Relaxed structures from a DFT study of Al on Hf's site next to interstitial H in HfO2 (Pca21)

They can include metastable forms, forms that only their symmetry keeps from distorting, and reference structures, such as a clean host or a free molecule. Many lattices were held, and may come from another functional. Learned potentials proposed many of the starting structures, and made any amorphous part.

A supercell with the defect (1 Al, 1 H, 31 Hf and 64 O atoms, charge -2), relaxed in HSE06:
97
Lattice="10.4922 0 0 0 5.0301 10.1176 5.2461 -10.0602 0" pbc="T T T"
Hf 5.395 -8.84 0.021
Hf 8.038 -6.193 0.009
Hf 10.645 -3.835 0.022
Hf 2.736 -1.17 0.048
Hf 8.053 -1.148 0.018
O 4.009 -4.839 1.222
O 6.633 -0.189 1.224
O 4.01 0.199 1.248
O 6.632 -5.217 1.284
O 11.89 -5.21 1.276
O 9.263 -4.843 1.271
O 1.382 -0.168 1.31
O 9.28 0.176 1.26
O 11.17 -7.893 1.75
O 13.831 -7.214 1.748
O 5.925 -7.871 1.823
O 8.553 -7.201 1.795
O 5.925 -2.875 1.814
O 11.175 -2.849 1.807
O 3.267 -2.159 1.85
O 8.557 -2.162 1.836
Hf 10.307 -6.215 2.528
Hf 5.038 -1.203 2.51
Hf 2.442 1.192 2.539
Hf 7.704 1.171 2.466
Hf 5.028 -6.19 2.56
Hf 7.659 -3.854 2.556
Hf 12.915 -3.858 2.588
Hf 10.31 -1.171 2.575
O 3.811 0.174 3.741
O 6.41 -5.204 3.823
O 11.626 -5.206 3.797
O 3.759 -4.907 3.81
O 9.024 -4.872 3.828
O 6.449 -0.214 3.766
O 9.053 0.171 3.77
O 1.195 -0.172 3.853
O 12.442 -7.879 4.147
O 7.173 -7.861 4.319
O 9.754 -7.25 4.264
O 12.385 -2.817 4.324
O 4.524 -2.223 4.285
O 9.777 -2.189 4.337
O 15.039 -7.224 4.384
O 7.161 -2.85 4.352
Hf 5.468 1.176 4.98
Hf 8.084 -6.255 5.127
Hf 5.41 -3.85 5.084
Hf 10.683 -3.866 5.111
Hf 8.071 -1.166 5.068
Hf 2.817 -1.122 5.099
Hf 10.737 1.201 5.143
Hf 13.225 -6.317 5.175
O 4.271 0.037 6.148
O 12.083 -4.997 6.244
O 6.75 -0.083 6.342
O 9.39 0.118 6.288
O 6.751 -5.21 6.366
O 9.399 -5.018 6.363
O 14.632 -4.9 6.351
O 12.096 -0.048 6.418
O 6.254 2.563 6.4
O 3.38 -2.201 6.832
O 8.606 -2.216 6.845
O 5.983 -2.829 6.866
O 11.22 -2.782 6.863
O 0.777 2.188 6.93
O 3.365 2.614 6.942
O 8.661 2.811 6.945
Hf 15.623 -6.213 7.628
Hf 7.72 -3.842 7.628
Hf 12.985 -3.824 7.601
Hf 5.078 -1.134 7.574
Hf 10.355 -1.136 7.61
Hf 7.572 1.245 7.682
Hf 5.012 3.606 7.698
Al 2.281 1.255 7.761
H 5.537 1.529 8.107
O 3.696 0.204 8.721
O 11.702 -5.259 8.802
O 9.058 -4.885 8.85
O 9.051 0.223 8.836
O 6.44 -5.189 8.895
O 14.329 -4.816 8.873
O 6.505 -0.321 8.909
O 11.66 -0.137 8.879
O 7.167 -2.886 9.431
O 12.373 -2.843 9.384
O 9.757 -2.18 9.371
O 4.508 -2.146 9.38
O 1.9 2.188 9.38
O 9.794 2.893 9.441
O 7.197 2.164 9.502
O 4.514 2.93 9.594
Hf 10.644 -3.889 10.075
Hf 13.255 -1.123 10.077
Hf 5.393 1.148 10.053

A supercell with the defect (1 Al, 1 H, 31 Hf and 64 O atoms, charge -2), relaxed in PBEsol:
97
Lattice="10.4922 0 0 0 5.0301 10.1176 5.2461 -10.0602 0" pbc="T T T"
Hf 5.405 -8.843 0.007
Hf 8.052 -6.193 0.003
Hf 10.65 -3.839 0.018
Hf 2.75 -1.16 0.031
Hf 8.057 -1.148 0.004
O 4 -4.824 1.229
O 6.622 -0.205 1.23
O 6.62 -5.232 1.28
O 11.883 -5.224 1.284
O 9.255 -4.831 1.281
O 1.374 -0.182 1.304
O 4.003 0.212 1.251
O 9.275 0.184 1.26
O 5.921 -7.885 1.833
O 11.168 -7.905 1.763
O 8.552 -7.19 1.808
O 13.829 -7.203 1.759
O 5.923 -2.888 1.818
O 11.17 -2.868 1.831
O 8.552 -2.151 1.848
O 3.265 -2.15 1.852
Hf 10.312 -6.211 2.526
Hf 7.662 -3.861 2.544
Hf 5.042 -1.2 2.498
Hf 2.441 1.185 2.529
Hf 7.705 1.164 2.454
Hf 5.03 -6.186 2.551
Hf 12.924 -3.864 2.579
Hf 10.312 -1.168 2.562
O 3.829 0.185 3.743
O 6.438 -5.228 3.826
O 11.653 -5.228 3.816
O 3.781 -4.891 3.817
O 9.049 -4.852 3.832
O 1.21 -0.187 3.846
O 6.468 -0.233 3.765
O 9.078 0.192 3.781
O 12.451 -7.898 4.151
O 7.175 -7.882 4.329
O 9.757 -7.235 4.275
O 12.397 -2.838 4.347
O 4.532 -2.207 4.296
O 15.04 -7.206 4.401
O 7.168 -2.867 4.362
O 9.788 -2.169 4.355
Hf 5.461 1.163 4.965
Hf 8.073 -6.249 5.112
Hf 5.405 -3.861 5.073
Hf 10.676 -3.869 5.105
Hf 8.064 -1.162 5.059
Hf 2.813 -1.12 5.09
Hf 10.72 1.191 5.126
Hf 13.208 -6.318 5.173
O 4.228 0.075 6.167
O 12.019 -5.044 6.288
O 6.711 -0.109 6.338
O 9.331 0.166 6.312
O 6.718 -5.223 6.361
O 9.355 -4.986 6.37
O 14.591 -4.877 6.352
O 12.044 -0.082 6.415
O 6.264 2.543 6.385
O 3.368 -2.183 6.845
O 5.972 -2.844 6.873
O 11.208 -2.8 6.88
O 8.598 -2.191 6.855
O 0.77 2.174 6.936
O 3.364 2.636 6.947
O 8.649 2.835 6.967
Hf 15.62 -6.205 7.614
Hf 7.724 -3.849 7.607
Hf 12.981 -3.831 7.593
Hf 5.079 -1.124 7.561
Hf 10.355 -1.118 7.595
Hf 7.581 1.227 7.662
Hf 5.035 3.629 7.673
Al 2.288 1.256 7.76
H 5.543 1.527 8.089
O 3.713 0.218 8.731
O 11.725 -5.271 8.819
O 9.084 -4.864 8.85
O 9.076 0.236 8.849
O 6.462 -5.198 8.888
O 14.349 -4.803 8.873
O 6.524 -0.331 8.9
O 11.683 -0.144 8.88
O 7.187 -2.898 9.439
O 12.395 -2.86 9.4
O 9.781 -2.161 9.383
O 4.527 -2.128 9.392
O 1.913 2.18 9.397
O 7.214 2.143 9.506
O 9.812 2.908 9.454
O 4.535 2.941 9.582
Hf 5.399 1.14 10.038
Hf 10.651 -3.89 10.068
Hf 13.263 -1.124 10.074

A supercell with the defect (1 Al, 1 H, 31 Hf and 64 O atoms, charge -2), relaxed in RPBE:
97
Lattice="10.4922 0 0 0 5.0301 10.1176 5.2461 -10.0602 0" pbc="T T T"
Hf 10.654 -3.842 0.008
Hf 2.754 -1.156 0.019
O 3.984 -4.807 1.222
O 6.61 -0.222 1.222
O 3.989 0.23 1.241
O 9.265 0.196 1.248
O 6.604 -5.249 1.266
O 11.871 -5.238 1.274
O 9.243 -4.815 1.272
O 1.362 -0.197 1.289
O 11.156 -7.92 1.779
O 8.537 -7.171 1.826
O 13.818 -7.187 1.775
O 5.908 -2.911 1.846
O 5.907 -7.903 1.851
O 11.155 -2.888 1.856
O 3.251 -2.133 1.87
O 8.536 -2.133 1.875
Hf 7.707 1.161 2.445
Hf 5.033 -6.184 2.543
Hf 10.314 -6.208 2.519
Hf 7.665 -3.865 2.535
Hf 5.044 -1.199 2.487
Hf 2.44 1.183 2.52
Hf 12.927 -3.867 2.57
Hf 10.314 -1.166 2.553
O 3.844 0.196 3.734
O 6.461 -5.247 3.815
O 11.676 -5.247 3.815
O 3.802 -4.873 3.808
O 9.071 -4.835 3.823
O 6.486 -0.251 3.754
O 1.225 -0.201 3.832
O 9.1 0.212 3.777
O 12.467 -7.913 4.157
O 9.765 -7.224 4.285
O 4.548 -2.188 4.319
O 1.938 2.161 4.345
O 15.053 -7.185 4.429
O 7.186 -2.887 4.386
O 12.413 -2.856 4.37
O 9.806 -2.147 4.381
Hf 8.061 -1.158 5.05
Hf 5.456 1.155 4.954
Hf 8.07 -6.248 5.102
Hf 5.404 -3.866 5.063
Hf 10.672 -3.871 5.099
Hf 2.811 -1.118 5.083
Hf 10.715 1.186 5.119
Hf 13.203 -6.314 5.166
O 4.194 0.113 6.178
O 6.698 -5.24 6.349
O 11.982 -5.072 6.301
O 14.567 -4.863 6.34
O 6.687 -0.126 6.325
O 9.295 0.199 6.314
O 9.33 -4.97 6.363
O 12.017 -0.102 6.404
O 6.261 2.525 6.379
O 5.955 -2.862 6.892
O 11.188 -2.819 6.905
O 3.348 -2.167 6.864
O 8.583 -2.168 6.875
O 0.764 2.15 6.965
O 3.354 2.643 6.965
O 8.634 2.855 6.997
Hf 5.071 -1.121 7.549
Hf 15.621 -6.205 7.604
Hf 7.727 -3.854 7.591
Hf 12.977 -3.838 7.585
Hf 10.354 -1.108 7.582
Hf 7.583 1.219 7.65
Hf 5.045 3.63 7.662
Al 2.298 1.253 7.763
H 5.551 1.553 8.103
O 3.722 0.235 8.723
O 11.745 -5.29 8.814
O 9.103 -4.85 8.835
O 9.093 0.249 8.841
O 6.481 -5.21 8.872
O 14.366 -4.792 8.861
O 6.532 -0.338 8.878
O 11.702 -0.149 8.863
O 12.415 -2.879 9.42
O 4.545 -2.109 9.41
O 9.805 -2.14 9.403
O 1.937 2.162 9.417
O 7.208 -2.913 9.456
O 7.241 2.114 9.534
O 9.837 2.927 9.479
O 4.565 2.965 9.608
Hf 5.397 1.14 10.03
Hf 10.652 -3.89 10.059
Hf 5.408 -3.815 10.113
Hf 8.055 -1.162 10.113
Hf 13.264 -1.123 10.066
Hf 8.058 3.879 10.113

A supercell with the defect (1 Al, 1 H, 31 Hf and 64 O atoms, charge -2), relaxed in r2SCAN:
97
Lattice="10.4922 0 0 0 5.0301 10.1176 5.2461 -10.0602 0" pbc="T T T"
Hf 5.4 -8.843 0.011
Hf 8.044 -6.193 0.004
Hf 10.647 -3.837 0.019
Hf 2.743 -1.163 0.036
Hf 8.055 -1.149 0.008
O 4.001 -4.826 1.221
O 6.624 -0.202 1.224
O 4.002 0.212 1.246
O 6.622 -5.23 1.278
O 11.883 -5.221 1.277
O 9.255 -4.832 1.274
O 1.375 -0.18 1.304
O 9.275 0.184 1.257
O 5.92 -7.882 1.833
O 11.166 -7.902 1.76
O 8.548 -7.191 1.805
O 13.827 -7.205 1.757
O 5.922 -2.886 1.823
O 11.169 -2.863 1.826
O 3.263 -2.151 1.855
O 8.552 -2.153 1.85
Hf 10.311 -6.212 2.524
Hf 7.663 -3.859 2.547
Hf 5.041 -1.2 2.5
Hf 2.442 1.188 2.532
Hf 7.706 1.166 2.457
Hf 5.03 -6.187 2.552
Hf 12.921 -3.862 2.58
Hf 10.312 -1.168 2.568
O 3.824 0.182 3.738
O 6.431 -5.224 3.822
O 11.646 -5.225 3.807
O 3.776 -4.893 3.81
O 9.043 -4.855 3.827
O 1.206 -0.184 3.848
O 6.464 -0.23 3.763
O 9.073 0.189 3.777
O 12.451 -7.891 4.148
O 7.175 -7.876 4.33
O 9.755 -7.241 4.27
O 12.395 -2.832 4.341
O 4.531 -2.213 4.295
O 15.042 -7.21 4.4
O 7.169 -2.864 4.363
O 9.787 -2.174 4.354
Hf 5.463 1.168 4.967
Hf 8.076 -6.25 5.115
Hf 5.406 -3.858 5.074
Hf 10.677 -3.869 5.107
Hf 8.065 -1.163 5.062
Hf 2.814 -1.121 5.093
Hf 10.726 1.195 5.133
Hf 13.212 -6.315 5.169
O 4.247 0.059 6.156
O 12.041 -5.028 6.269
O 14.605 -4.884 6.347
O 6.728 -0.1 6.337
O 9.35 0.154 6.304
O 6.728 -5.224 6.361
O 9.369 -4.998 6.364
O 12.065 -0.07 6.416
O 6.253 2.549 6.387
O 3.368 -2.191 6.843
O 5.974 -2.841 6.873
O 11.208 -2.795 6.878
O 8.598 -2.198 6.856
O 0.77 2.173 6.946
O 3.359 2.622 6.952
O 8.649 2.829 6.963
Hf 15.621 -6.208 7.618
Hf 7.724 -3.849 7.612
Hf 12.982 -3.831 7.595
Hf 5.077 -1.131 7.564
Hf 10.356 -1.123 7.6
Hf 7.584 1.231 7.667
Hf 5.026 3.616 7.682
Al 2.281 1.255 7.766
H 5.548 1.545 8.11
O 3.703 0.216 8.72
O 11.719 -5.274 8.808
O 9.076 -4.868 8.846
O 9.068 0.234 8.841
O 6.455 -5.198 8.887
O 14.344 -4.806 8.87
O 6.515 -0.328 8.897
O 11.675 -0.138 8.874
O 7.182 -2.895 9.439
O 12.388 -2.854 9.396
O 9.775 -2.165 9.383
O 4.521 -2.134 9.39
O 1.912 2.18 9.394
O 7.219 2.143 9.515
O 9.81 2.905 9.455
O 4.532 2.943 9.598
Hf 5.396 1.146 10.042
Hf 10.647 -3.89 10.068
Hf 13.259 -1.121 10.072
